Relaxed surfaces of PbTe2Li2 (P-3m1)

Miller indices refer to the conventional cell with roughly a = 4.5 Å, c = 7.7 Å. A slab's termination, or an adsorbate's site, needn't be the most stable one. Unless it was free, the lattice is the bulk crystal's, which may come from another functional.

A (01-11) slab (8 Li, 4 Pb and 8 Te atoms), relaxed in r2SCAN:
20
Lattice="4.6332 0 0 -2.3166 8.5662 0 0 0 27.1385" pbc="T T F"
Li 2.312 4.867 7.523
Te -0.006 6.243 7.937
Pb 2.313 8.518 8.433
Te 2.317 2.293 8.552
Li -0.002 3.756 9.298
Li -0.002 6.639 10.683
Te 2.312 8.102 11.491
Pb 2.317 1.963 11.701
Te 0.003 4.201 12.084
Li 2.318 5.585 12.823
Li -0.001 0.053 14.316
Te 2.314 1.438 15.054
Pb 0 3.676 15.438
Te 2.321 6.103 15.648
Li 0.002 7.565 16.456
Li 2.319 1.882 17.84
Te 0 3.345 18.586
Pb 2.321 5.686 18.706
Te 0.006 7.961 19.202
Li 0.004 0.771 19.616

A (0001) slab (4 Li, 2 Pb and 4 Te atoms), relaxed in r2SCAN:
10
Lattice="4.6332 0 0 -2.3166 4.0125 0 0 0 27.632" pbc="T T F"
Li 0 2.675 7.469
Te 2.317 1.337 8.064
Pb 0 0 10.036
Te 0 2.675 11.956
Li 2.317 1.337 12.85
Li 0 2.675 14.782
Te 2.317 1.337 15.676
Pb 0 0 17.596
Te 0 2.675 19.568
Li 2.317 1.337 20.163

A (01-12) slab (12 Li, 6 Pb and 12 Te atoms), relaxed in r2SCAN:
30
Lattice="4.6332 0 0 0 11.0309 0 0 0 29.1429" pbc="T T F"
Te 2.317 2.303 7.244
Li 0 3.692 7.606
Pb 0 0.065 7.86
Li 0 7.421 8.209
Te 2.317 8.766 8.165
Te 0 5.234 9.902
Li 2.317 6.84 10.225
Pb 2.317 2.943 10.306
Li 2.317 10.015 10.635
Te 0 0.621 10.89
Te 2.317 8.117 12.737
Li 0 9.694 12.975
Pb 0 5.804 13.236
Li 0 1.989 13.418
Te 2.317 3.55 13.722
Te 0 0.015 15.421
Li 2.317 1.576 15.725
Pb 2.317 8.791 15.907
Li 2.317 4.902 16.168
Te 0 6.479 16.406
Te 2.317 2.943 18.253
Li 0 4.581 18.508
Pb 0 0.621 18.837
Li 0 7.756 18.918
Te 2.317 9.361 19.241
Li 2.317 7.175 20.934
Te 0 5.83 20.978
Pb 2.317 3.5 21.283
Li 2.317 10.903 21.537
Te 0 1.261 21.899

A (01-13) slab (12 Li, 6 Pb and 12 Te atoms), relaxed in r2SCAN:
30
Lattice="4.6332 0 0 -2.3166 14.219 0 0 0 27.0288" pbc="T T F"
Te 2.317 2.199 7.304
Li 0 3.667 7.368
Pb 0 0.124 8.346
Te 0 12.092 9.035
Te 0 5.575 9.364
Li 2.317 10.784 9.391
Li 2.317 6.982 9.582
Pb 2.317 3.378 10.194
Te 0 1.208 11.244
Li 0 13.758 11.243
Li 0 10.587 11.441
Te 2.317 8.959 11.475
Pb 0 6.766 12.444
Li 0 3.106 13.394
Te 2.317 4.683 13.379
Li 2.317 13.879 13.635
Te 0 12.302 13.65
Pb 2.317 10.218 14.584
Li 2.317 6.397 15.588
Te 0 8.026 15.554
Te 0 1.558 15.785
Li 2.317 3.226 15.786
Pb 0 13.607 16.835
Li 0 10.002 17.446
Li 0 6.2 17.638
Te 2.317 11.41 17.665
Te 2.317 4.892 17.994
Pb 0 2.641 18.683
Te 2.317 0.566 19.725
Li 2.317 13.317 19.661
